Relaxed point defects in SiGe5Nb12Te24 (P-1)

Each is one defect in a periodic cell, named by the atoms that it adds and removes. Nearby atoms may have rearranged, and its site needn't be the most stable one. Unless it was free, the lattice is the bulk crystal's, which may come from another functional.

One interstitial Te atom (Ge10Nb24Si2Te49, charge -1, atomic moments summing to 0.8 μB), loosely relaxed in r2SCAN+rVV10:
85
Lattice="-5.7004 -10.0666 0.0029 -9.3713 10.0507 0.0024 3.6965 -1.362 -14.676" pbc="T T T"
Si -11.254 -1.332 -14.664
Ge -4.646 3.698 -14.631
Te 0.387 -4.811 -14.295
Te 1.419 -0.028 -14.291
Te -6.164 0.118 -14.252
Nb -3.753 -3.902 -13.542
Te -2.509 0.598 -13.473
Te -10.066 0.793 -13.475
Nb -5.343 6.209 -13.487
Te -5.353 -6.431 -13.179
Te -6.917 3.606 -12.954
Nb -3.151 -8.159 -12.533
Nb -4.802 1.885 -12.452
Te -1.788 -5.735 -12.186
Te -6.138 -3.286 -12.175
Te -3.339 4.347 -12.244
Nb -2.641 -10.926 -11.959
Te 1.597 -3.293 -12.032
Nb -4.568 -0.918 -11.967
Te -2.471 -2.706 -11.317
Te -9.806 -2.581 -11.282
Te 0.587 0.227 -11.072
Te -6.936 0.344 -11.032
Nb -4.203 -5.134 -10.926
Nb -5.727 5 -10.852
Te -3.248 0.856 -10.166
Te -10.853 1.032 -10.214
Ge -3.922 -7.641 -9.823
Ge -4.846 -2.619 -9.786
Ge -5.548 2.44 -9.752
Ge -6.429 7.501 -9.726
Te -6.33 -6.207 -9.402
Te -7.917 3.938 -9.347
Nb -3.615 -10.138 -8.653
Te -2.648 -5.485 -8.556
Nb -5.48 -0.101 -8.632
Te -4.293 4.586 -8.452
Te 0.513 -2.564 -8.259
Te -7.199 -2.532 -8.279
Nb -5.087 -4.348 -7.629
Nb -6.704 5.766 -7.553
Te -3.548 -1.959 -7.381
Te -10.937 -1.848 -7.358
Te -0.36 0.459 -7.305
Te -7.898 0.577 -7.313
Nb -4.649 -7.14 -7.12
Nb -6.35 2.954 -7.047
Te -11.798 1.235 -6.453
Te -4.256 1.125 -6.374
Te -7.104 -6.024 -6.223
Te -8.771 4.161 -6.146
Nb -5.964 -1.296 -6.041
Nb -7.67 8.794 -6.035
Te -3.449 -5.277 -5.343
Te -5.118 4.757 -5.24
Ge -4.778 -8.839 -4.938
Ge -5.849 -3.843 -4.924
Ge -6.649 1.224 -4.897
Ge -7.454 6.283 -4.862
Te -8.168 -2.308 -4.518
Te -0.435 -2.306 -4.455
Nb -5.635 -6.385 -3.863
Nb -7.314 3.746 -3.73
Te -4.515 -1.719 -3.63
Te -11.859 -1.619 -3.639
Te -1.43 1.191 -3.382
Te -9.029 1.343 -3.375
Nb -6.941 -0.481 -2.73
Nb -8.536 9.63 -2.716
Te -12.851 2.002 -2.565
Te -5.354 1.876 -2.508
Te -8.013 -5.784 -2.406
Te -9.708 4.425 -2.327
Nb -6.577 -3.308 -2.208
Nb -8.159 6.815 -2.153
Te -4.415 -5.097 -1.759
Te -6.038 5 -1.509
Te -1.125 -1.956 -1.261
Nb -5.92 -7.558 -1.194
Te -8.954 -2.083 -1.245
Nb -7.735 2.536 -1.14
Te -12.64 -1.366 -0.385
Te -5.371 -1.385 -0.423
Ge -6.727 -5.052 -0.03
Si -7.666 -0.011 -0.036

Ge in place of one Nb atom (Ge11Nb23Si2Te48, charge +1), loosely relaxed in r2SCAN+rVV10:
84
Lattice="-5.7004 -10.0666 0.0029 -9.3713 10.0507 0.0024 3.6965 -1.362 -14.676" pbc="T T T"
Si -3.83 -1.394 -14.672
Ge -4.759 3.672 -14.666
Te 1.344 -0.133 -14.458
Te -6.139 0.032 -14.286
Te -9.911 0.546 -13.553
Nb -3.641 -4 -13.491
Nb -5.478 6.197 -13.539
Te -2.551 0.682 -13.441
Te -5.246 -6.449 -13.066
Te -7.111 3.717 -13.134
Ge -3.006 -8.152 -12.883
Nb -4.95 1.917 -12.509
Te -3.476 4.37 -12.281
Te -1.656 -5.789 -12.215
Te -6.054 -3.342 -12.162
Te 1.5 -3.192 -12.185
Nb -2.764 -10.729 -11.967
Nb -4.559 -0.916 -11.976
Te -2.411 -2.688 -11.3
Te -9.99 -2.555 -11.336
Te -6.97 0.295 -11.057
Te 0.485 0.292 -10.936
Nb -5.887 5.021 -10.926
Nb -4.071 -5.118 -10.843
Te -3.329 0.951 -10.213
Te -10.845 0.965 -10.056
Ge -3.856 -7.647 -9.767
Ge -4.775 -2.609 -9.766
Ge -5.682 2.454 -9.799
Ge -6.611 7.515 -9.789
Te -8.038 3.924 -9.385
Te -6.217 -6.147 -9.293
Nb -3.644 -10.18 -8.637
Nb -5.488 -0.089 -8.647
Te -4.385 4.593 -8.539
Te -2.598 -5.479 -8.449
Te 0.408 -2.572 -8.232
Te -7.135 -2.534 -8.246
Nb -4.987 -4.304 -7.567
Nb -6.803 5.745 -7.586
Te -11.012 -1.921 -7.367
Te -3.483 -1.882 -7.393
Te -7.905 0.544 -7.284
Te -0.366 0.523 -7.253
Nb -6.404 2.949 -7.082
Nb -4.594 -7.114 -7.018
Te -11.8 1.168 -6.396
Te -4.249 1.201 -6.435
Te -7.008 -5.933 -6.101
Te -8.818 4.104 -6.141
Nb -5.893 -1.252 -6.034
Nb -7.727 8.756 -6.022
Te -3.343 -5.271 -5.255
Te -5.167 4.777 -5.294
Ge -4.774 -8.854 -4.881
Ge -5.696 -3.783 -4.882
Ge -6.606 1.236 -4.892
Ge -7.526 6.244 -4.875
Te -8.054 -2.299 -4.486
Te -0.516 -2.338 -4.472
Nb -5.491 -6.336 -3.739
Nb -7.322 3.721 -3.74
Te -11.931 -1.685 -3.617
Te -4.401 -1.633 -3.631
Te -8.968 1.27 -3.361
Te -1.433 1.258 -3.387
Nb -6.817 -0.475 -2.689
Nb -8.648 9.564 -2.698
Te -12.832 1.903 -2.524
Te -5.308 1.929 -2.502
Te -7.921 -5.709 -2.404
Te -9.743 4.338 -2.377
Nb -6.411 -3.281 -2.218
Nb -8.251 6.752 -2.168
Te -4.238 -5.041 -1.536
Te -6.09 5 -1.511
Nb -5.876 -7.545 -1.181
Te -8.802 -2.105 -1.223
Te -1.281 -2.102 -1.249
Nb -7.723 2.516 -1.147
Te -12.736 -1.459 -0.399
Te -5.234 -1.462 -0.381
Ge -6.59 -5.014 -0.105
Si -5.695 -10.055 -0.034

Ge in place of one Nb atom (Ge11Nb23Si2Te48, charge -1), loosely relaxed in r2SCAN+rVV10:
84
Lattice="-5.7004 -10.0666 0.0029 -9.3713 10.0507 0.0024 3.6965 -1.362 -14.676" pbc="T T T"
Si -3.829 -1.401 -14.654
Ge -4.762 3.669 -14.665
Te 1.32 -0.162 -14.465
Te -6.136 0.03 -14.284
Nb -3.645 -3.992 -13.478
Te -9.889 0.517 -13.549
Nb -5.485 6.197 -13.54
Te -2.545 0.686 -13.437
Te -5.241 -6.46 -13.074
Te -7.116 3.706 -13.137
Ge -3.003 -8.173 -12.932
Nb -4.949 1.916 -12.502
Te -3.479 4.37 -12.284
Te -1.656 -5.808 -12.229
Te 1.495 -3.197 -12.182
Te -6.061 -3.358 -12.147
Nb -2.768 -10.734 -11.986
Nb -4.553 -0.921 -11.977
Te -2.396 -2.696 -11.291
Te -9.995 -2.552 -11.337
Te -6.966 0.288 -11.054
Te 0.469 0.284 -10.935
Nb -5.891 5.015 -10.928
Nb -4.067 -5.119 -10.822
Te -3.326 0.946 -10.206
Te -10.826 0.951 -10.052
Ge -3.845 -7.634 -9.798
Ge -4.766 -2.615 -9.764
Ge -5.679 2.449 -9.799
Ge -6.615 7.523 -9.793
Te -8.041 3.925 -9.387
Te -6.24 -6.13 -9.302
Nb -3.649 -10.155 -8.637
Nb -5.487 -0.089 -8.641
Te -4.389 4.596 -8.536
Te -2.561 -5.46 -8.445
Te 0.411 -2.56 -8.23
Te -7.13 -2.54 -8.243
Nb -4.978 -4.293 -7.555
Nb -6.804 5.749 -7.592
Te -11.019 -1.91 -7.373
Te -3.477 -1.877 -7.384
Te -7.905 0.538 -7.283
Te -0.367 0.538 -7.254
Nb -6.407 2.951 -7.084
Nb -4.581 -7.095 -7.05
Te -11.794 1.184 -6.397
Te -4.25 1.204 -6.433
Te -7.001 -5.936 -6.113
Te -8.819 4.107 -6.142
Nb -5.893 -1.252 -6.026
Nb -7.727 8.772 -6.021
Te -3.338 -5.269 -5.258
Te -5.167 4.78 -5.295
Ge -4.769 -8.838 -4.892
Ge -5.696 -3.787 -4.881
Ge -6.607 1.231 -4.892
Ge -7.528 6.25 -4.883
Te -8.059 -2.298 -4.476
Te -0.518 -2.33 -4.475
Nb -5.492 -6.337 -3.74
Nb -7.321 3.719 -3.742
Te -11.935 -1.68 -3.617
Te -4.399 -1.632 -3.622
Te -8.966 1.26 -3.36
Te -1.433 1.265 -3.381
Nb -6.815 -0.476 -2.677
Nb -8.65 9.569 -2.698
Te -12.843 1.913 -2.511
Te -5.306 1.927 -2.502
Te -7.929 -5.707 -2.413
Te -9.74 4.328 -2.38
Nb -6.412 -3.287 -2.218
Nb -8.256 6.747 -2.173
Te -4.235 -5.035 -1.543
Te -6.094 4.999 -1.516
Te -1.279 -2.105 -1.25
Nb -5.889 -7.534 -1.169
Te -8.807 -2.105 -1.209
Nb -7.718 2.508 -1.146
Te -12.747 -1.465 -0.402
Te -5.237 -1.471 -0.367
Ge -6.599 -5.006 -0.098
Si -5.701 -10.049 -0.032

Nb in place of one Ge atom (Ge9Nb25Si2Te48, charge +1), relaxed in r2SCAN+rVV10:
84
Lattice="-5.7004 -10.0666 0.0029 -9.3713 10.0507 0.0024 3.6965 -1.362 -14.676" pbc="T T T"
Ge -2.92 -6.435 -14.611
Si -3.845 -1.384 -14.642
Te 1.391 -0.056 -14.393
Te -6.15 0.037 -14.287
Nb -5.472 6.129 -13.573
Te -10.012 0.581 -13.525
Te -2.55 0.701 -13.455
Nb -3.652 -3.945 -13.426
Te -7.11 3.646 -13.164
Te -5.233 -6.453 -12.903
Nb -3.056 -8.334 -12.591
Nb -4.947 1.91 -12.513
Te -3.46 4.321 -12.314
Te 1.468 -3.339 -12.239
Nb -2.696 -11.038 -12.072
Te -1.723 -5.819 -12.08
Te -6.078 -3.276 -12.144
Nb -4.552 -0.879 -11.971
Te -9.915 -2.678 -11.36
Te -2.39 -2.611 -11.278
Te 0.55 0.267 -11.124
Te -6.965 0.294 -11.043
Nb -5.881 4.945 -10.953
Nb -4.119 -4.905 -10.724
Te -10.816 0.923 -10.253
Te -3.318 0.971 -10.197
Nb -3.838 -7.604 -9.831
Ge -5.675 2.43 -9.79
Ge -6.583 7.375 -9.839
Ge -4.784 -2.5 -9.716
Te -8.04 3.892 -9.383
Te -6.243 -6.129 -9.327
Nb -3.579 -10.316 -8.84
Nb -5.48 -0.08 -8.615
Te -2.534 -5.454 -8.462
Te -4.389 4.574 -8.535
Te 0.406 -2.569 -8.278
Te -7.143 -2.532 -8.181
Nb -6.806 5.732 -7.605
Nb -4.987 -4.24 -7.503
Te -0.283 0.616 -7.477
Te -11.001 -1.922 -7.411
Te -3.468 -1.857 -7.316
Te -7.899 0.54 -7.258
Nb -6.406 2.948 -7.07
Nb -4.621 -6.947 -7.006
Te -11.815 1.239 -6.643
Te -4.247 1.214 -6.408
Te -7.05 -5.85 -6.069
Te -8.82 4.112 -6.143
Nb -7.722 8.84 -6.121
Nb -5.898 -1.24 -5.977
Te -5.171 4.79 -5.297
Te -3.337 -5.185 -5.201
Ge -4.774 -8.799 -4.951
Ge -6.608 1.234 -4.863
Ge -7.525 6.275 -4.919
Ge -5.716 -3.751 -4.799
Te -0.501 -2.29 -4.548
Te -8.063 -2.306 -4.409
Nb -5.502 -6.31 -3.722
Te -11.934 -1.642 -3.694
Nb -7.324 3.725 -3.747
Te -4.419 -1.635 -3.555
Te -8.975 1.258 -3.369
Te -1.429 1.278 -3.424
Nb -8.644 9.583 -2.756
Nb -6.83 -0.479 -2.632
Te -12.836 1.923 -2.563
Te -5.314 1.927 -2.491
Te -9.746 4.343 -2.406
Te -7.921 -5.718 -2.327
Nb -8.247 6.762 -2.231
Nb -6.433 -3.298 -2.102
Te -4.269 -5.056 -1.473
Te -6.093 5.013 -1.532
Te -1.272 -2.102 -1.294
Nb -5.878 -7.57 -1.178
Nb -7.733 2.517 -1.158
Te -8.829 -2.106 -1.149
Te -12.742 -1.46 -0.447
Te -5.239 -1.45 -0.309
Si -9.346 9.995 -0.082
Ge -8.452 5.011 -0.03

Nb in place of one Ge atom (Ge9Nb25Si2Te48, charge -1), relaxed in r2SCAN+rVV10:
84
Lattice="-5.7004 -10.0666 0.0029 -9.3713 10.0507 0.0024 3.6965 -1.362 -14.676" pbc="T T T"
Ge -2.926 -6.434 -14.638
Si -3.836 -1.372 -14.641
Te 1.363 -0.14 -14.425
Te -6.143 0.059 -14.289
Nb -5.474 6.132 -13.553
Te -9.974 0.513 -13.545
Nb -3.67 -3.878 -13.423
Te -2.541 0.719 -13.45
Te -7.113 3.657 -13.151
Te -5.203 -6.441 -12.872
Nb -3.016 -8.403 -12.768
Nb -4.943 1.932 -12.505
Te -3.456 4.34 -12.293
Te 1.448 -3.345 -12.215
Te -6.139 -3.196 -12.197
Nb -2.708 -11.054 -12.061
Te -1.794 -5.831 -12.064
Nb -4.553 -0.855 -11.974
Te -9.921 -2.665 -11.326
Te -2.35 -2.523 -11.294
Te 0.585 0.333 -11.079
Te -6.973 0.335 -11.033
Nb -5.885 4.966 -10.939
Nb -4.168 -4.689 -10.737
Nb -3.784 -7.319 -10.378
Te -10.914 0.968 -10.238
Te -3.322 0.998 -10.184
Ge -5.677 2.458 -9.78
Ge -6.618 7.456 -9.807
Ge -4.818 -2.41 -9.674
Te -8.045 3.907 -9.377
Te -6.179 -6.176 -9.349
Nb -3.644 -10.181 -8.72
Nb -5.492 -0.049 -8.597
Te -2.593 -5.54 -8.512
Te -4.388 4.595 -8.528
Te 0.401 -2.563 -8.281
Te -7.151 -2.532 -8.179
Nb -6.811 5.744 -7.602
Nb -4.992 -4.275 -7.538
Te -11.02 -1.905 -7.423
Te -0.351 0.543 -7.364
Te -3.483 -1.877 -7.312
Te -7.914 0.55 -7.25
Nb -4.602 -7.064 -7.066
Nb -6.409 2.954 -7.066
Te -11.805 1.181 -6.502
Te -4.249 1.217 -6.39
Te -7.016 -5.912 -6.117
Te -8.827 4.107 -6.142
Nb -7.736 8.787 -6.079
Nb -5.907 -1.245 -5.975
Te -3.349 -5.257 -5.264
Te -5.17 4.788 -5.294
Ge -4.785 -8.835 -4.954
Ge -6.608 1.23 -4.866
Ge -7.532 6.252 -4.91
Ge -5.711 -3.793 -4.835
Te -0.517 -2.338 -4.525
Te -8.062 -2.324 -4.421
Nb -5.505 -6.341 -3.739
Te -11.936 -1.678 -3.672
Nb -7.32 3.714 -3.745
Te -4.417 -1.664 -3.569
Te -8.966 1.25 -3.358
Te -1.434 1.247 -3.427
Nb -8.653 9.552 -2.749
Nb -6.823 -0.493 -2.645
Te -12.845 1.889 -2.569
Te -5.309 1.912 -2.492
Te -7.922 -5.735 -2.358
Te -9.741 4.323 -2.393
Nb -8.247 6.735 -2.215
Nb -6.434 -3.319 -2.122
Te -4.27 -5.08 -1.504
Te -6.085 4.999 -1.526
Te -1.271 -2.141 -1.279
Nb -5.882 -7.612 -1.194
Te -8.826 -2.101 -1.163
Nb -7.723 2.515 -1.15
Te -12.747 -1.482 -0.44
Te -5.238 -1.465 -0.325
Si -9.355 9.974 -0.08
Ge -8.444 5.017 -0.013

Nb in place of one Si atom (Ge10Nb25SiTe48, charge +1), loosely relaxed in r2SCAN+rVV10:
84
Lattice="-5.7004 -10.0666 0.0029 -9.3713 10.0507 0.0024 3.6965 -1.362 -14.676" pbc="T T T"
Si -3.829 -1.358 -14.67
Ge -2.916 -6.346 -14.649
Te -6.146 0.035 -14.294
Te 1.209 0.222 -14.275
Nb -5.516 6.066 -13.562
Nb -3.619 -3.879 -13.51
Te -10.136 0.545 -13.501
Te -2.552 0.712 -13.442
Te -5.254 -6.363 -13.108
Te -7.138 3.62 -13.142
Nb -3.104 -8.127 -12.466
Nb -4.957 1.9 -12.505
Te -1.596 -5.729 -12.268
Te -3.469 4.321 -12.287
Te -6.045 -3.297 -12.163
Te 1.463 -3.306 -12.182
Nb -4.548 -0.891 -11.973
Nb -2.757 -10.932 -11.933
Te -9.973 -2.684 -11.325
Te -2.384 -2.623 -11.296
Te -6.974 0.276 -11.052
Te 0.532 0.331 -11.016
Nb -4.016 -5.08 -10.909
Nb -5.907 4.937 -10.939
Te -10.839 0.964 -10.19
Te -3.321 0.963 -10.193
Ge -3.827 -7.615 -9.771
Ge -4.754 -2.587 -9.781
Ge -5.686 2.419 -9.795
Ge -6.608 7.443 -9.787
Te -6.184 -6.139 -9.38
Te -8.05 3.892 -9.378
Nb -3.641 -10.151 -8.645
Nb -5.479 -0.099 -8.644
Te -2.536 -5.475 -8.514
Te -4.394 4.564 -8.548
Te -7.115 -2.559 -8.253
Te 0.42 -2.557 -8.249
Nb -4.954 -4.306 -7.6
Nb -6.805 5.732 -7.614
Te -11.011 -1.921 -7.409
Te -3.467 -1.892 -7.387
Te -7.897 0.518 -7.285
Te -0.351 0.534 -7.28
Nb -4.561 -7.115 -7.068
Nb -6.409 2.927 -7.079
Te -11.785 1.178 -6.419
Te -4.245 1.186 -6.427
Te -6.98 -5.951 -6.147
Te -8.811 4.096 -6.146
Nb -5.887 -1.273 -6.032
Nb -7.712 8.761 -6.03
Te -3.337 -5.276 -5.294
Te -5.156 4.763 -5.309
Ge -4.762 -8.827 -4.899
Ge -5.703 -3.796 -4.885
Ge -6.602 1.221 -4.891
Ge -7.5 6.233 -4.905
Te -0.515 -2.374 -4.534
Te -8.049 -2.318 -4.474
Nb -7.313 3.715 -3.756
Nb -5.492 -6.321 -3.745
Te -11.874 -1.734 -3.637
Te -4.404 -1.649 -3.632
Te -8.965 1.26 -3.369
Te -1.422 1.25 -3.283
Nb -8.601 9.515 -2.811
Nb -6.809 -0.47 -2.696
Te -5.301 1.934 -2.509
Te -12.869 1.958 -2.503
Te -7.921 -5.665 -2.405
Te -9.728 4.327 -2.414
Nb -6.418 -3.264 -2.163
Nb -8.253 6.749 -2.203
Te -4.247 -5.001 -1.543
Te -6.088 5.027 -1.528
Te -1.414 -2.297 -1.301
Te -8.819 -2.061 -1.208
Nb -7.718 2.518 -1.156
Nb -5.91 -7.389 -1.116
Te -5.204 -1.395 -0.38
Te -12.887 -1.341 -0.368
Nb -0.345 -0.025 -0.196
Ge -8.449 4.996 -0.007

Nb in place of one Si atom (Ge10Nb25SiTe48, charge -1), relaxed in r2SCAN+rVV10:
84
Lattice="-5.7004 -10.0666 0.0029 -9.3713 10.0507 0.0024 3.6965 -1.362 -14.676" pbc="T T T"
Ge -2.914 -6.379 -14.648
Te -6.15 -0.005 -14.311
Te 1.389 0.083 -14.239
Nb -5.745 8.373 -14.091
Nb -5.36 5.742 -13.726
Nb -3.643 -3.886 -13.508
Te -2.545 0.659 -13.471
Te -10.106 0.721 -13.403
Te -7.162 3.555 -13.162
Te -5.297 -6.344 -13.119
Nb -4.953 1.873 -12.515
Nb -3.14 -8.025 -12.417
Te 1.64 -3.17 -12.409
Te -3.389 4.235 -12.27
Te -1.607 -5.657 -12.242
Te -6.07 -3.295 -12.16
Nb -4.559 -0.909 -11.983
Nb -2.833 -10.665 -11.704
Te -10.022 -2.577 -11.598
Te -2.397 -2.615 -11.299
Te -6.978 0.268 -11.055
Nb -5.86 4.95 -11.035
Nb -4.055 -5.055 -10.894
Te 0.435 0.476 -10.947
Te -3.333 0.945 -10.202
Te -10.837 1.142 -10.053
Ge -4.772 -2.59 -9.765
Ge -5.684 2.431 -9.831
Ge -6.601 7.499 -9.825
Ge -3.865 -7.552 -9.707
Te -8.024 3.957 -9.45
Te -6.217 -6.102 -9.326
Nb -5.487 -0.099 -8.651
Nb -3.664 -10.09 -8.599
Te -4.39 4.605 -8.604
Te -2.575 -5.419 -8.477
Te -7.139 -2.552 -8.252
Te 0.413 -2.524 -8.278
Nb -6.796 5.774 -7.649
Nb -4.985 -4.286 -7.548
Te -11.003 -1.882 -7.42
Te -3.481 -1.88 -7.379
Te -7.903 0.537 -7.31
Te -0.376 0.557 -7.222
Nb -6.402 2.953 -7.138
Nb -4.58 -7.099 -7.02
Te -11.795 1.202 -6.365
Te -4.255 1.199 -6.447
Te -8.809 4.108 -6.207
Te -6.998 -5.946 -6.094
Nb -5.903 -1.269 -6.038
Nb -7.719 8.784 -6.044
Te -5.162 4.772 -5.354
Te -3.344 -5.271 -5.243
Ge -5.703 -3.804 -4.858
Ge -6.607 1.213 -4.93
Ge -7.516 6.237 -4.943
Ge -4.776 -8.842 -4.827
Te -0.505 -2.352 -4.523
Te -8.057 -2.34 -4.478
Nb -7.313 3.681 -3.812
Nb -5.497 -6.344 -3.697
Te -11.915 -1.712 -3.659
Te -4.401 -1.665 -3.632
Te -8.97 1.225 -3.413
Te -1.425 1.257 -3.281
Nb -6.816 -0.497 -2.711
Nb -8.629 9.499 -2.715
Te -5.296 1.894 -2.551
Te -9.738 4.301 -2.469
Te -7.913 -5.708 -2.353
Te -12.88 1.896 -2.42
Nb -6.42 -3.29 -2.167
Nb -8.236 6.704 -2.246
Te -6.073 4.966 -1.602
Te -4.262 -5.04 -1.5
Te -1.268 -2.092 -1.275
Te -8.824 -2.091 -1.226
Nb -7.716 2.459 -1.205
Nb -5.916 -7.496 -1.066
Te -12.747 -1.465 -0.434
Te -5.214 -1.42 -0.391
Ge -8.402 4.822 -0.109
Si -7.531 -0.035 -0.012

Nb in place of one Te atom (Ge10Nb25Si2Te47, charge +1), loosely relaxed in r2SCAN+rVV10:
84
Lattice="-5.7004 -10.0666 0.0029 -9.3713 10.0507 0.0024 3.6965 -1.362 -14.676" pbc="T T T"
Te -6.166 0.016 -14.262
Te 1.382 0.04 -14.285
Nb -3.57 -3.912 -13.543
Te -10.075 0.661 -13.459
Te -2.548 0.679 -13.477
Nb -5.497 6.147 -13.532
Te -5.24 -6.384 -13.132
Te -7.104 3.645 -13.138
Nb -3.09 -8.157 -12.509
Nb -4.927 1.893 -12.502
Te -1.578 -5.742 -12.317
Te -3.454 4.328 -12.311
Te 1.477 -3.314 -12.162
Te -5.987 -3.326 -12.133
Nb -2.715 -10.972 -11.981
Nb -4.502 -0.913 -11.972
Te -9.932 -2.671 -11.317
Te -2.323 -2.646 -11.335
Te 0.581 0.301 -11.052
Te -6.912 0.246 -11.019
Nb -3.974 -5.103 -10.932
Nb -5.866 4.94 -10.93
Te -10.832 0.923 -10.206
Te -3.28 0.949 -10.19
Ge -3.804 -7.63 -9.783
Ge -4.678 -2.608 -9.75
Ge -5.64 2.41 -9.779
Ge -6.586 7.448 -9.783
Te -6.146 -6.138 -9.365
Te -8.018 3.883 -9.388
Nb -3.628 -10.164 -8.648
Nb -5.423 -0.113 -8.596
Te -2.505 -5.495 -8.512
Te -4.364 4.553 -8.524
Te -7.064 -2.599 -8.266
Te 0.428 -2.558 -8.257
Nb -4.913 -4.313 -7.56
Nb -6.787 5.723 -7.604
Te -10.998 -1.92 -7.392
Te -3.452 -1.896 -7.284
Te -7.896 0.488 -7.336
Te -0.344 0.541 -7.294
Nb -4.543 -7.109 -7.059
Nb -6.397 2.913 -7.075
Te -11.769 1.165 -6.425
Te -4.246 1.135 -6.312
Te -8.812 4.101 -6.175
Te -6.913 -5.86 -6.124
Nb -5.93 -1.314 -5.963
Nb -7.717 8.77 -6.04
Te -3.293 -5.27 -5.252
Te -5.17 4.739 -5.293
Ge -4.75 -8.846 -4.907
Ge -6.754 1.195 -4.94
Ge -7.509 6.242 -4.894
Ge -5.446 -3.564 -4.667
Te -8.114 -2.421 -4.507
Te -0.511 -2.335 -4.49
Nb -7.355 3.702 -3.771
Nb -5.479 -6.331 -3.749
Te -11.928 -1.693 -3.623
Nb -4.605 -0.867 -3.523
Te -1.434 1.218 -3.381
Te -9.098 1.327 -3.423
Nb -7.051 -0.492 -2.707
Nb -8.644 9.554 -2.706
Te -12.855 1.898 -2.505
Te -5.357 1.86 -2.548
Te -7.916 -5.774 -2.403
Te -9.766 4.349 -2.386
Nb -6.47 -3.326 -2.214
Nb -8.257 6.743 -2.182
Te -4.277 -5.076 -1.526
Te -6.109 4.959 -1.535
Te -1.298 -2.091 -1.269
Nb -5.899 -7.573 -1.159
Te -8.87 -2.178 -1.175
Nb -7.766 2.478 -1.167
Te -5.141 -1.435 -0.703
Te -12.764 -1.457 -0.388
Ge -6.616 -5.058 -0.017
Si -7.586 -0.032 -0.012
Ge -8.462 5.001 -0.002
Si -9.375 10.032 -0.006

Nb in place of one Te atom (Ge10Nb25Si2Te47, charge -1), relaxed in r2SCAN+rVV10:
84
Lattice="-5.7004 -10.0666 0.0029 -9.3713 10.0507 0.0024 3.6965 -1.362 -14.676" pbc="T T T"
Si -11.153 -1.22 -14.534
Te -6.187 0.04 -14.325
Te 1.383 -0.017 -14.313
Nb -3.669 -3.892 -13.521
Te -2.574 0.692 -13.464
Nb -5.489 6.167 -13.538
Te -5.313 -6.346 -13.167
Nb -10.12 0.787 -13.165
Te -7.134 3.657 -13.174
Nb -3.126 -8.139 -12.571
Nb -4.98 1.901 -12.533
Te -1.633 -5.71 -12.324
Te -3.494 4.313 -12.291
Te -6.083 -3.32 -12.161
Te 1.46 -3.324 -12.171
Nb -2.718 -10.976 -12.013
Nb -4.592 -0.907 -12.011
Te -9.942 -2.671 -11.308
Te -2.425 -2.633 -11.311
Te -7.032 0.271 -11.126
Te 0.586 0.315 -11.034
Nb -4.046 -5.1 -10.916
Nb -5.912 4.939 -10.944
Te -10.751 0.956 -10.359
Te -3.373 0.938 -10.228
Ge -3.801 -7.615 -9.809
Ge -4.785 -2.607 -9.791
Ge -5.731 2.421 -9.814
Ge -6.604 7.457 -9.794
Te -8.074 3.921 -9.381
Te -6.179 -6.169 -9.339
Nb -3.564 -10.145 -8.666
Nb -5.537 -0.107 -8.674
Te -4.405 4.54 -8.551
Te -2.518 -5.442 -8.53
Te -7.13 -2.587 -8.24
Te 0.437 -2.513 -8.239
Nb -4.941 -4.309 -7.581
Nb -6.801 5.749 -7.602
Te -10.97 -1.922 -7.401
Te -3.483 -1.869 -7.416
Te -7.927 0.51 -7.289
Te -0.274 0.555 -7.254
Nb -4.489 -7.104 -7.066
Nb -6.439 2.936 -7.091
Te -4.279 1.183 -6.464
Te -11.694 1.187 -6.448
Te -8.83 4.129 -6.15
Te -6.914 -5.973 -6.107
Nb -5.9 -1.276 -6.043
Nb -7.659 8.804 -6.033
Te -3.274 -5.248 -5.269
Te -5.167 4.759 -5.315
Ge -5.653 -3.803 -4.866
Ge -6.627 1.221 -4.906
Ge -7.512 6.274 -4.879
Ge -4.673 -8.811 -4.837
Te -8.041 -2.344 -4.485
Te -0.467 -2.262 -4.459
Nb -7.331 3.723 -3.764
Nb -5.414 -6.318 -3.687
Te -11.898 -1.683 -3.603
Te -4.402 -1.634 -3.627
Te -8.987 1.261 -3.392
Te -1.349 1.293 -3.357
Nb -6.833 -0.483 -2.709
Nb -8.599 9.586 -2.636
Te -5.325 1.921 -2.522
Te -7.883 -5.721 -2.412
Te -9.744 4.355 -2.404
Te -12.815 1.94 -2.336
Nb -6.42 -3.291 -2.177
Nb -8.25 6.773 -2.157
Te -4.251 -5.007 -1.476
Te -6.101 4.988 -1.527
Te -8.834 -2.091 -1.244
Te -1.246 -2.048 -1.241
Nb -7.748 2.506 -1.174
Nb -5.862 -7.531 -0.998
Te -5.24 -1.412 -0.389
Te -12.707 -1.445 -0.335
Ge -6.665 -5.056 -0.019
Si -7.554 -0.024 -0.018
Ge -8.462 5.019 -0.016
